Relaxed point defects in La2WN3 (Immm)

Each is one defect in a periodic cell, named by the atoms that it adds and removes. Nearby atoms may have rearranged, and its site needn't be the most stable one. Unless it was free, the lattice is the bulk crystal's, which may come from another functional.

O in place of one N atom (La18N26OW9), relaxed in r2SCAN:
54
Lattice="5.4633 6.0169 6.5239 -5.4633 6.0169 6.5239 -5.4633 -6.0169 6.5239" pbc="T T T"
O 0 0 2.115
N -1.82 -2.002 4.492
N -1.82 2.002 4.492
La -3.625 -3.942 4.597
La -3.626 0 4.617
La 0 0 4.604
La -3.625 3.942 4.597
La 0 4.016 4.607
W -5.463 -1.995 6.546
N -5.463 0 6.526
N -1.781 0 6.525
W -5.463 1.995 6.546
W -1.768 2.008 6.542
W 1.768 2.008 6.542
N -1.824 4.013 6.52
N 1.824 4.013 6.52
N -5.463 -4.041 6.56
N -5.463 4.041 6.56
La -3.626 0 8.439
La -3.639 4.023 8.444
La 3.639 4.023 8.444
La 0 4.074 8.436
N -5.463 -2.011 8.538
N -1.84 -2.022 8.544
La 0 0 8.454
N -5.463 2.011 8.538
N -1.84 2.022 8.544
N -1.84 6.017 8.551
N 1.84 6.017 8.551
N -7.286 0 11.022
N -3.641 0 11.022
N 0 0 11.011
N -3.644 4.015 11.016
N 0 3.99 11.049
N -3.644 8.018 11.016
N 0 8.044 11.049
La -5.463 2.001 11.131
La -1.838 2.075 11.121
La -1.837 6.017 11.141
La -1.838 9.959 11.121
W 0 0 12.897
W -7.353 0 13.009
W -3.573 0 13.009
N -7.287 2.004 13.044
N -3.639 2.004 13.044
N -3.683 6.017 13.049
W -7.231 4.009 13.066
W -3.696 4.009 13.066
La -5.463 1.943 14.96
La -9.103 1.994 14.968
La -1.824 1.994 14.968
La -1.838 6.017 14.963
N -3.624 3.995 15.068
N -3.624 8.039 15.068

One N vacancy (La18N26W9, net moment 1 μB), relaxed in r2SCAN:
53
Lattice="5.4633 6.0169 6.5239 -5.4633 6.0169 6.5239 -5.4633 -6.0169 6.5239" pbc="T T T"
N -1.765 1.981 4.435
N 1.827 2.027 4.49
La -3.556 -3.874 4.558
La -3.556 3.873 4.558
La -0.023 4.136 4.564
La -3.524 0 4.665
W -5.424 -1.976 6.547
N -5.429 0 6.51
N -1.572 0 6.504
W -5.424 1.975 6.547
W -1.376 2.01 6.507
W 1.396 2.017 6.51
N -1.795 4.006 6.527
N 1.71 4.012 6.526
W -2.221 6.016 6.546
W 1.849 6.016 6.546
N -5.346 -4.075 6.646
N -5.346 4.074 6.646
La -3.515 0 8.391
La -3.527 -3.806 8.503
N -5.463 -1.965 8.519
N -5.463 1.964 8.519
La -3.527 3.805 8.503
La -0.033 4.116 8.5
N 1.884 6.016 8.539
N -1.788 1.985 8.609
N -1.815 6.016 8.592
N -7.321 0 10.999
N -7.228 4.035 10.959
N -3.636 3.989 11.014
La -5.439 6.016 10.985
N -3.58 0 11.063
La -5.486 1.88 11.088
N 0.001 3.965 11.098
N 0.001 8.068 11.098
La -1.809 2.033 11.213
La -1.886 6.016 11.196
La -1.809 10 11.213
W -10.451 0 12.924
W -6.839 4.006 13.031
W -4.068 3.999 13.034
N -3.837 6.016 13.028
N -7.258 2.01 13.051
N -3.753 2.004 13.05
La -1.878 2.121 14.915
La -1.902 6.016 14.915
La -1.878 9.912 14.915
La -5.496 1.9 15.024
N -7.251 4.031 15.133
N -3.614 3.982 15.064
La -5.431 6.016 15.124
N -3.614 8.051 15.064
N -5.336 6.016 17.589
